Relaxed crystal structures

CaSc3Ni8 (R3m), relaxed in r2SCAN:
{"group": "R3m", "cell": {"a": 4.885, "c": 23.943}, "sites": [["Ca", "3a", 0, 0, 0], ["Sc", "3a", 0, 0, 0.1257], ["Sc", "3a", 0, 0, 0.5004], ["Sc", "3a", 0, 0, 0.6243], ["Ni", "3a", 0, 0, 0.3126], ["Ni", "3a", 0, 0, 0.8128], ["Ni", "9b", 0.1653, 0.8347, 0.3984], ["Ni", "9b", 0.1684, 0.8316, 0.894]]}

KBaGa (P-3m1), relaxed in r2SCAN:
{"group": "P-3m1", "cell": {"a": 4.49, "c": 17.242}, "sites": [["K", "2d", "1/3", "2/3", 0.1192], ["Ba", "2c", 0, 0, 0.3635], ["Ga", "2d", "1/3", "2/3", 0.4954]]}

KBaGa (Cmcm), relaxed in r2SCAN:
{"group": "Cmcm", "cell": {"a": 4.789, "b": 28.697, "c": 4.423}, "sites": [["K", "4c", 0, 0.1893, 0.25], ["Ba", "4c", 0, 0.4326, 0.25], ["Ga", "4c", 0, 0.021, 0.25]]}

KBaGa (P-3m1), relaxed in PBEsol:
{"group": "P-3m1", "cell": {"a": 4.427, "c": 16.665}, "sites": [["K", "2d", "1/3", "2/3", 0.1185], ["Ba", "2c", 0, 0, 0.3607], ["Ga", "2d", "1/3", "2/3", 0.4928]]}

ScV2Al4 (I4/mmm), relaxed in PBEsol:
{"group": "I4/mmm", "cell": {"a": 6.557, "c": 5.101}, "sites": [["Sc", "2a", 0, 0, 0], ["V", "4d", 0, 0.5, 0.25], ["Al", "8h", 0.3012, 0.3012, 0]]}

Mg4Zr3 (I4/mmm), relaxed in r2SCAN:
{"group": "I4/mmm", "cell": {"a": 3.162, "c": 31.581}, "sites": [["Mg", "4e", 0, 0, 0.14], ["Mg", "4e", 0, 0, 0.4293], ["Zr", "2a", 0, 0, 0], ["Zr", "4e", 0, 0, 0.2856]]}

Mg4Zr3 (R-3m), relaxed in r2SCAN:
{"group": "R-3m", "cell": {"a": 3.204, "c": 54.462}, "sites": [["Zr", "3a", 0, 0, 0], ["Zr", "6c", 0, 0, 0.2862], ["Mg", "6c", 0, 0, 0.0956], ["Mg", "6c", 0, 0, 0.1903]]}

Mg4In3 (Immm), relaxed in r2SCAN:
{"group": "Immm", "cell": {"a": 3.234, "b": 4.399, "c": 22.286}, "sites": [["Mg", "4i", 0, 0, 0.2873], ["Mg", "4i", 0, 0, 0.4288], ["In", "2a", 0, 0, 0], ["In", "4i", 0, 0, 0.1464]]}
